Relaxed structures: R-3m KTbS2(10-14) on R-3m BaGeF6(01-12)

3 cells of KTbS2(10-14) on 3 of BaGeF6(01-12), with [20-2-1] along [2-201]; the film is strained by +3.4% and −3.0% in the plane and +0.2% along its normal. The learned potential PET-MAD placed the film on the substrate, for up to three pairs of terminations. DFT then relaxed up to 6 Å on each side of the interface, with the rest of the substrate held and the rest of the film rigid, and the same atoms of each slab alone.

The interface (18 Ba, 108 F, 18 Ge, 21 K, 42 S and 21 Tb atoms), relaxed in r2SCAN+rVV10:
228
Lattice="4.8121 7.2708 0 -9.6243 7.2708 0 0 0 51.84" pbc="T T F"
F -6.638 7.266 6.611
F -1.825 7.266 6.611
F 2.987 7.266 6.611
F 0.084 1.364 7.657
F -4.733 5.893 7.658
F 0.079 5.893 7.658
F -4.729 8.635 7.657
F 0.084 8.635 7.657
F -4.733 13.164 7.658
Ge -5.805 7.266 8.137
Ge -0.993 7.266 8.137
Ge 3.819 7.266 8.137
Ba -3.355 3.631 8.376
Ba 1.457 3.631 8.376
Ba -3.355 10.902 8.376
F -6.974 8.524 8.843
F -2.162 8.524 8.843
F 2.65 8.524 8.843
F -6.974 6.013 8.851
F -2.162 6.013 8.851
F 2.65 6.013 8.851
F -1.013 3.633 9.686
F -5.825 10.904 9.686
F -1.013 10.904 9.686
F -5.059 7.268 9.808
F -0.247 7.268 9.808
F 4.565 7.268 9.808
F 0.846 2.394 10.774
F -3.967 4.873 10.77
F 0.845 4.873 10.77
F -3.966 9.665 10.774
F 0.846 9.665 10.774
F -3.967 12.144 10.77
Ba -7.524 7.271 11.276
Ba -2.712 7.271 11.276
Ba 2.1 7.271 11.276
Ge -0.312 3.634 11.371
Ge -5.124 10.905 11.371
Ge -0.312 10.905 11.371
F -1.474 2.392 11.925
F -6.286 4.878 11.923
F -1.474 4.878 11.923
F -6.286 9.662 11.925
F -1.474 9.662 11.925
F -6.286 12.149 11.923
F -5.184 7.271 12.79
F -0.372 7.271 12.79
F 4.441 7.271 12.79
F -4.393 3.635 13.01
F 0.419 3.635 13.01
F -4.393 10.906 13.01
F -3.289 6.017 13.852
F 1.523 6.017 13.852
F -8.101 8.525 13.852
F -3.289 8.525 13.852
F 1.523 8.525 13.852
F -3.289 13.288 13.852
Ba -2.042 3.635 14.439
Ge -9.26 7.271 14.439
Ge -4.448 7.271 14.439
Ge 0.364 7.271 14.439
Ba -6.854 10.906 14.439
Ba -2.042 10.906 14.439
F -0.795 1.254 15.026
F -5.607 6.017 15.026
F -0.795 6.017 15.026
F -5.607 8.525 15.026
F -0.795 8.525 15.026
F -5.607 13.288 15.026
F -4.503 3.635 15.869
F 0.309 3.635 15.869
F -4.503 10.906 15.869
F -8.525 7.271 16.088
F -3.713 7.271 16.088
F 1.099 7.271 16.088
F -2.608 2.381 16.93
F -2.608 4.889 16.93
F 2.204 4.889 16.93
F -7.421 9.652 16.93
F -2.608 9.652 16.93
F -2.608 12.16 16.93
Ge -3.767 3.635 17.518
Ge 1.045 3.635 17.518
Ba -6.174 7.271 17.518
Ba -1.361 7.271 17.518
Ba 3.451 7.271 17.518
Ge -3.768 10.906 17.518
F -0.114 2.381 18.105
F -4.927 4.889 18.105
F -0.114 4.889 18.105
F -4.926 9.652 18.105
F -0.114 9.652 18.105
F -4.926 12.16 18.105
F -8.634 7.271 18.947
F -3.822 7.271 18.947
F 0.99 7.271 18.947
F -3.032 3.635 19.167
F 1.78 3.635 19.167
F -3.032 10.906 19.167
F -6.808 5.982 20.04
F -2.004 5.955 20.037
F 2.799 5.973 20.034
F 2.912 8.459 20.048
F -1.884 8.433 20.056
F -6.708 8.461 20.057
Ba -0.697 3.625 20.616
Ge -3.113 7.245 20.601
Ge -7.927 7.262 20.608
Ge 1.694 7.258 20.61
Ba -5.472 10.927 20.59
Ba -0.678 10.908 20.631
F 0.623 1.298 21.2
F -4.341 6.063 21.161
F 0.437 6.079 21.171
F -4.171 8.565 21.188
F 0.615 8.563 21.187
F -4.35 13.363 21.166
F -3.053 11.11 22.045
F 1.565 3.791 22.095
F -3.293 3.718 22.349
F -2.438 7.143 22.295
F -7.26 7.185 22.307
F 2.363 7.186 22.291
F -1.315 2.277 22.827
F -6.15 9.657 22.842
F -1.288 9.576 22.889
F -6 12.175 22.928
F -5.883 4.809 23.236
F -1.27 4.71 23.409
Ba -0.154 7.133 23.634
Ba -4.93 7.389 23.621
Ba 4.73 7.275 23.686
Ge -2.345 10.858 23.702
Ge -7.176 10.955 23.666
Ge -2.39 3.351 23.86
F -3.584 9.61 24.034
F 1.365 2.369 24.212
F 1.398 9.194 24.206
F 1.498 5.065 24.353
F -3.347 12.189 24.388
F -3.391 4.452 24.876
F -6.101 10.91 25.033
F -1.278 2.854 25.197
F -1.527 10.444 25.203
S -4.491 7.711 26.709
K -4.559 11.202 26.95
S -1.166 5.581 27.082
S 4.729 7.328 27.171
Tb -3.837 5.062 27.317
K 1.839 6.216 27.287
K -1.549 8.907 27.295
Tb -0.598 2.861 27.406
S -7.582 10.282 27.512
Tb -7.053 7.671 27.607
S 1.461 9.641 27.571
S -1.748 12.218 27.623
S -0.671 2.668 30.142
S -3.846 5.138 30.067
K -0.947 6.038 30.234
S -7.085 7.556 30.233
K -4.162 8.479 30.2
Tb 4.624 7.209 30.306
Tb 1.442 9.65 30.267
Tb -1.754 12.057 30.288
K 2.239 3.616 30.404
S -4.472 11.774 30.443
S 1.961 6.895 30.455
S -1.272 9.324 30.47
S 4.648 7.223 33.056
S 1.44 9.647 33.056
S -1.768 12.07 33.056
K -0.446 3.253 33.234
K -3.655 5.677 33.234
Tb 1.96 6.887 33.235
K -6.863 8.1 33.234
Tb -1.248 9.31 33.235
Tb -4.456 11.734 33.235
S 2.479 4.129 33.414
S -0.729 6.552 33.414
S -3.937 8.976 33.414
S 1.993 6.847 36.005
S -1.215 9.271 36.005
S -4.423 11.695 36.005
K 0.107 0.454 36.184
K -3.101 2.877 36.184
Tb 2.514 4.087 36.185
K -6.309 5.301 36.184
Tb -0.695 6.511 36.185
Tb -3.903 8.935 36.185
S -0.176 3.753 36.363
S -3.384 6.177 36.363
S -6.592 8.6 36.363
S 2.547 4.048 38.955
S -0.662 6.472 38.955
S -3.87 8.895 38.955
Tb -0.141 3.712 39.134
Tb -3.349 6.135 39.134
K 2.264 7.349 39.134
Tb -6.557 8.559 39.134
K -0.944 9.772 39.134
K -4.152 12.196 39.134
S 0.378 0.954 39.313
S -2.831 3.377 39.313
S -6.039 5.801 39.313
S -0.137 3.694 41.908
S -3.345 6.117 41.908
S -6.553 8.541 41.908
Tb 0.389 0.972 42.084
Tb -2.82 3.396 42.084
K 2.762 4.556 42.086
Tb -6.028 5.819 42.084
K -0.446 6.98 42.086
K -3.654 9.403 42.086
S 2.477 7.896 42.155
S -0.731 10.32 42.155
S -3.939 12.743 42.155
S 0.329 0.861 44.827
S -2.879 3.285 44.827
S -6.088 5.708 44.827
Tb 2.421 7.779 44.795
Tb -0.787 10.203 44.795
Tb -3.995 12.627 44.795
K 0.068 4.214 45.158
S 3.001 5.164 45.174
K -3.14 6.637 45.158
S -0.207 7.588 45.174
K -6.348 9.061 45.158
S -3.415 10.011 45.174

The strained slab of R-3m KTbS2(10-14) alone (21 K, 42 S and 21 Tb atoms), relaxed in r2SCAN+rVV10:
84
Lattice="4.8121 7.2708 0 -9.6243 7.2708 0 0 0 32" pbc="T T F"
S -1.166 5.459 7.006
K 1.768 6.398 6.994
S -4.374 7.883 7.006
K -1.441 8.825 6.993
S -7.582 10.307 7.006
K -4.65 11.253 6.995
S 4.7 7.331 7.339
S 1.492 9.755 7.339
S -1.716 12.179 7.339
Tb -0.598 2.835 7.386
Tb -3.806 5.259 7.385
Tb -7.014 7.682 7.385
S -0.652 2.717 10.022
S -3.86 5.141 10.022
S -7.068 7.564 10.021
K 2.266 3.641 10.103
K -0.945 6.072 10.102
Tb 4.641 7.211 10.097
K -4.152 8.491 10.104
Tb 1.433 9.634 10.096
Tb -1.775 12.059 10.097
S 1.953 6.916 10.264
S -1.255 9.34 10.264
S -4.463 11.763 10.264
S 4.657 7.232 12.874
S 1.448 9.656 12.874
S -1.76 12.08 12.874
K -0.438 3.262 13.052
K -3.646 5.686 13.052
Tb 1.969 6.896 13.053
K -6.854 8.11 13.052
Tb -1.239 9.32 13.053
Tb -4.447 11.743 13.053
S 2.487 4.138 13.232
S -0.721 6.562 13.232
S -3.929 8.985 13.232
S 2.002 6.857 15.823
S -1.206 9.28 15.823
S -4.415 11.704 15.823
K 0.115 0.463 16.002
K -3.093 2.887 16.002
Tb 2.522 4.097 16.003
K -6.301 5.31 16.002
Tb -0.686 6.52 16.003
Tb -3.894 8.944 16.003
S -0.167 3.762 16.181
S -3.376 6.186 16.181
S -6.584 8.61 16.181
S 2.555 4.057 18.773
S -0.653 6.481 18.773
S -3.861 8.905 18.773
Tb -0.133 3.721 18.952
Tb -3.341 6.145 18.952
K 2.273 7.358 18.952
Tb -6.549 8.568 18.952
K -0.935 9.782 18.952
K -4.143 12.205 18.952
S 0.386 0.963 19.131
S -2.822 3.387 19.131
S -6.03 5.81 19.131
S -0.129 3.703 21.726
S -3.337 6.127 21.726
S -6.545 8.55 21.726
Tb 0.397 0.981 21.902
Tb -2.811 3.405 21.902
K 2.771 4.565 21.904
Tb -6.019 5.829 21.902
K -0.437 6.989 21.904
K -3.645 9.412 21.904
S 2.486 7.905 21.973
S -0.723 10.329 21.973
S -3.931 12.753 21.973
S 0.337 0.87 24.645
S -2.871 3.294 24.645
S -6.079 5.718 24.645
Tb 2.429 7.789 24.613
Tb -0.778 10.212 24.613
Tb -3.987 12.636 24.613
K 0.076 4.223 24.976
S 3.01 5.173 24.992
K -3.132 6.647 24.976
S -0.199 7.597 24.992
K -6.34 9.07 24.976
S -3.407 10.021 24.992
